Relaxed surfaces of AlNi5Ge3 (P63/mcm)

Miller indices refer to the conventional cell with roughly a = 7.0 Å, c = 5.1 Å. A slab's termination, or an adsorbate's site, needn't be the most stable one. Unless it was free, the lattice is the bulk crystal's, which may come from another functional.

A (10-10) slab (4 Al, 12 Ge and 20 Ni atoms), relaxed in r2SCAN with the first 12 atoms held:
36
Lattice="5.1436 0 0 0 6.9902 0 0 0 24.404" pbc="T T F"
Ni 1.286 1.075 11.037
Ni 3.858 5.915 11.037
Ni 0 3.495 11.193
Ni 2.572 3.495 11.193
Ge 3.858 1.262 11.36
Ge 1.286 5.729 11.36
Ge 1.286 2.233 13.044
Ge 3.858 4.757 13.044
Ni 0 0 13.211
Ni 2.572 0 13.211
Ni 3.858 2.42 13.366
Ni 1.286 4.57 13.366
Ge 3.858 1.526 6.832
Ge 1.286 5.464 6.832
Ni 1.286 0.877 7.127
Ni 3.858 6.113 7.127
Ni 0 3.495 7.452
Ni 2.572 3.495 7.452
Al 0 0 9.019
Al 2.572 0 9.019
Ge 1.286 2.459 9.129
Ge 3.858 4.531 9.129
Ni 3.858 2.134 9.277
Ni 1.286 4.856 9.277
Ni 1.286 1.361 15.127
Ni 3.858 5.629 15.127
Ge 3.858 1.036 15.275
Ge 1.286 5.954 15.275
Al 0 3.495 15.385
Al 2.572 3.495 15.385
Ni 0 0 16.952
Ni 2.572 0 16.952
Ni 3.858 2.618 17.277
Ni 1.286 4.372 17.277
Ge 1.286 1.969 17.572
Ge 3.858 5.021 17.572

A (11-22) slab (10 Al, 30 Ge and 50 Ni atoms), relaxed in r2SCAN with the first 24 atoms held:
90
Lattice="8.6786 0 0 0 12.1073 0 0 0 23.1852" pbc="T T F"
Ni 4.443 4.191 9.92
Ni 4.443 7.916 9.92
Ge 0.021 6.054 9.981
Ge 2.794 0 11.133
Ni 7.051 1.862 11.194
Ni 7.051 10.245 11.194
Ge 2.561 3.869 11.305
Ge 2.561 8.239 11.305
Ni 6.833 6.054 11.354
Al 0 0 11.593
Ni 4.339 2.018 11.593
Ni 0 4.036 11.593
Al 4.339 6.054 11.593
Ni 0 8.072 11.593
Ni 4.339 10.089 11.593
Ni 1.845 6.054 11.831
Ge 6.118 3.869 11.881
Ge 6.118 8.239 11.881
Ni 1.628 1.862 11.991
Ni 1.628 10.245 11.991
Ge 5.884 0 12.052
Ge 8.658 6.054 13.204
Ni 4.235 4.191 13.266
Ni 4.235 7.916 13.266
Ge 8.376 0 6.901
Ge 8.14 3.875 7.129
Ge 8.14 8.232 7.129
Ge 2.252 0 7.218
Al 5.735 0 7.224
Al 1.388 6.054 7.181
Ni 3.763 6.054 7.331
Ni 3.9 1.501 7.496
Ge 3.112 3.745 7.488
Ge 3.112 8.363 7.488
Ni 3.9 10.606 7.496
Ni 1.206 2.12 7.594
Ni 1.206 9.988 7.594
Ni 5.559 3.964 7.673
Ni 5.559 8.143 7.673
Ni 7.769 6.054 7.8
Ni 7.319 1.876 7.957
Ni 7.319 10.231 7.957
Ge 5.646 6.054 8.83
Ni 1.218 4.25 9.019
Ni 1.218 7.857 9.019
Ge 5.366 2.166 9.219
Ge 5.366 9.942 9.219
Ni 1.077 0 9.346
Al 7.18 0 9.495
Al 2.811 6.054 9.477
Ni 7.179 4.092 9.577
Ni 7.179 8.016 9.577
Ni 4.647 0 9.749
Ni 2.72 2.095 9.67
Ni 2.72 10.012 9.67
Ge 0.253 2.234 9.799
Ge 0.253 9.873 9.799
Ni 4.032 0 13.436
Ge 8.426 2.234 13.386
Ge 8.426 9.873 13.386
Ni 5.959 2.095 13.515
Ni 5.959 10.012 13.515
Ni 1.5 4.092 13.608
Ni 1.5 8.016 13.608
Al 1.499 0 13.69
Al 5.867 6.054 13.709
Ni 7.601 0 13.839
Ge 3.312 2.166 13.966
Ge 3.312 9.942 13.966
Ni 7.461 4.25 14.166
Ni 7.461 7.857 14.166
Ge 3.032 6.054 14.355
Ni 1.36 1.876 15.228
Ni 1.36 10.231 15.228
Ni 0.91 6.054 15.385
Ni 3.12 3.964 15.512
Ni 3.12 8.143 15.512
Ni 7.473 2.12 15.591
Ni 7.473 9.988 15.591
Ni 4.779 1.501 15.69
Ge 5.566 3.745 15.697
Ge 5.566 8.363 15.697
Ni 4.779 10.606 15.69
Ni 4.915 6.054 15.854
Al 2.944 0 15.961
Ge 6.427 0 15.967
Al 7.29 6.054 16.004
Ge 0.538 3.875 16.056
Ge 0.538 8.232 16.056
Ge 0.302 0 16.284

A (0001) slab (4 Al, 12 Ge and 20 Ni atoms), relaxed in r2SCAN with the first 15 atoms held:
36
Lattice="6.9902 0 0 -3.4951 6.0537 0 0 0 24.2672" pbc="T T F"
Ni 2.15 0 10.848
Ge 4.467 0 10.848
Ni -1.075 1.862 10.848
Ge 1.262 2.185 10.848
Ge -2.233 3.869 10.848
Ni 2.42 4.191 10.848
Al 0 0 12.134
Ni 3.495 2.018 12.134
Ni 0 4.036 12.134
Ge 2.523 0 13.419
Ni 4.84 0 13.419
Ni 1.075 1.862 13.419
Ge -1.262 2.185 13.419
Ge 2.233 3.869 13.419
Ni -2.42 4.191 13.419
Al 0 0 7.065
Ge 2.473 0 8.206
Ge -1.236 2.142 8.206
Ge 2.259 3.912 8.206
Ni 4.802 0 8.427
Ni 1.094 1.895 8.427
Ni -2.401 4.159 8.427
Ni 3.495 2.018 9.524
Ni 0 4.036 9.524
Al 0 0 9.607
Ni 3.495 2.018 14.534
Ni 0 4.036 14.534
Al 0 0 14.952
Ni 2.286 0 15.802
Ni -1.143 1.98 15.802
Ni 2.352 4.074 15.802
Ge 4.627 0 16.375
Ge 1.182 2.047 16.375
Ge -2.313 4.007 16.375
Ni 3.495 2.018 16.869
Ni 0 4.036 16.869

A (10-11) slab (6 Al, 18 Ge and 30 Ni atoms), relaxed in r2SCAN with the first 20 atoms held:
54
Lattice="6.9902 0 0 3.4951 7.9437 0 0 0 25.5209" pbc="T T F"
Ni 6.99 4.741 10.691
Ge 1.262 2.498 10.91
Ni 5.915 2.252 11.119
Al 0 0 11.345
Ni 4.57 5.692 11.571
Ge 9.224 5.446 11.78
Ni 3.495 3.203 11.998
Ni 2.15 0.833 12.325
Ge 4.467 0.833 12.325
Ni 6.99 6.406 12.651
Ge 5.729 4.163 12.87
Ni 8.065 3.917 13.079
Al 6.99 1.665 13.305
Ni 9.41 7.357 13.53
Ge 4.757 7.111 13.74
Ni 3.495 4.868 13.958
Ge 2.523 2.498 14.285
Ni 4.84 2.498 14.285
Ni 3.495 0.127 14.611
Ge 8.252 5.828 14.829
Al 3.06 4.835 7.014
Ge 4.483 7.149 6.966
Ni 9.163 6.947 7.604
Ge 1.867 2.16 8.033
Ni 3.961 2.976 8.004
Ni 5.344 5.102 7.952
Ge 7.614 5.371 8.259
Ni 6.408 7.639 8.29
Ge 5.174 1.107 8.417
Ni 6.773 3.105 8.791
Ni 0.368 0.624 8.989
Al 3.705 6.225 9.325
Ni 2.289 4.23 9.651
Ge 4.73 3.867 9.95
Ni 3.458 1.493 10.123
Ni 8.465 7.107 10.063
Ge 6.086 7.158 10.506
Al 6.805 3.461 15.319
Ni 1.042 1.129 15.437
Ni 5.931 5.892 15.451
Ni 3.389 6.611 15.798
Ge 5.624 0.921 15.902
Ni 1.993 3.973 15.939
Ge 4.348 4.237 16.226
Ni 3.459 1.896 16.504
Ni 7.99 7.099 16.912
Ge 5.791 7.787 17.064
Ni 5.876 2.863 17.412
Ni 7.061 0.33 17.649
Al 7.339 4.884 17.701
Ni 4.973 5.766 17.814
Ge 1.264 2.375 17.858
Ni 2.958 3.958 18.123
Ge 9.683 6.221 18.361
